Relaxed surfaces of TaNb2C2 (R-3m)

Miller indices refer to the conventional cell with roughly a = 3.1 Å, c = 22.3 Å. A slab's termination, or an adsorbate's site, needn't be the most stable one. Unless it was free, the lattice is the bulk crystal's, which may come from another functional.

A (0001) slab (2 C, 2 Nb and 1 Ta atoms), relaxed in RPBE:
5
Lattice="3.1733 0 0 -1.5866 2.7481 0 0 0 19.9405" pbc="T T F"
Nb 0 0 7.515
C 1.587 0.916 8.635
Ta 0 1.832 9.97
C 0 0 11.306
Nb 1.587 0.916 12.426

A (0001) slab with CO added as an adsorbate (7 C, 6 Nb, 1 O and 3 Ta atoms), relaxed in RPBE with the first 9 atoms held:
17
Lattice="0 5.4962 0 -4.7599 2.7481 0 0 0 19.9405" pbc="T T F"
Nb 0 0 6.265
Nb -1.587 2.748 6.265
Nb -3.173 5.496 6.265
C -1.587 0.916 7.385
C -3.173 3.664 7.385
C 0 3.664 7.385
Ta -3.173 1.832 8.72
Ta 0 1.832 8.72
Ta -1.587 4.58 8.72
C -1.611 2.753 10.049
C -3.19 5.515 10.049
C -0.003 0.002 10.068
Nb -3.215 3.617 11.244
Nb -4.739 6.472 11.244
Nb -1.721 0.994 11.295
C -3.015 1.741 12.645
O -4.046 2.336 13.132

A (0001) slab with CO added as an adsorbate (7 C, 6 Nb, 1 O and 3 Ta atoms), relaxed in RPBE with the first 9 atoms held:
17
Lattice="0 5.4962 0 -4.7599 2.7481 0 0 0 19.9405" pbc="T T F"
Nb 0 0 6.265
Nb -1.587 2.748 6.265
Nb -3.173 5.496 6.265
C -1.587 0.916 7.385
C -3.173 3.664 7.385
C 0 3.664 7.385
Ta -3.173 1.832 8.72
Ta 0 1.832 8.72
Ta -1.587 4.58 8.72
C -1.574 2.741 10.052
C -3.173 5.511 10.052
C -0.013 5.489 10.052
Nb -1.587 0.916 11.194
Nb -3.173 3.664 11.213
Nb 0 3.664 11.194
C -3.173 3.664 13.329
O -3.173 3.664 14.496
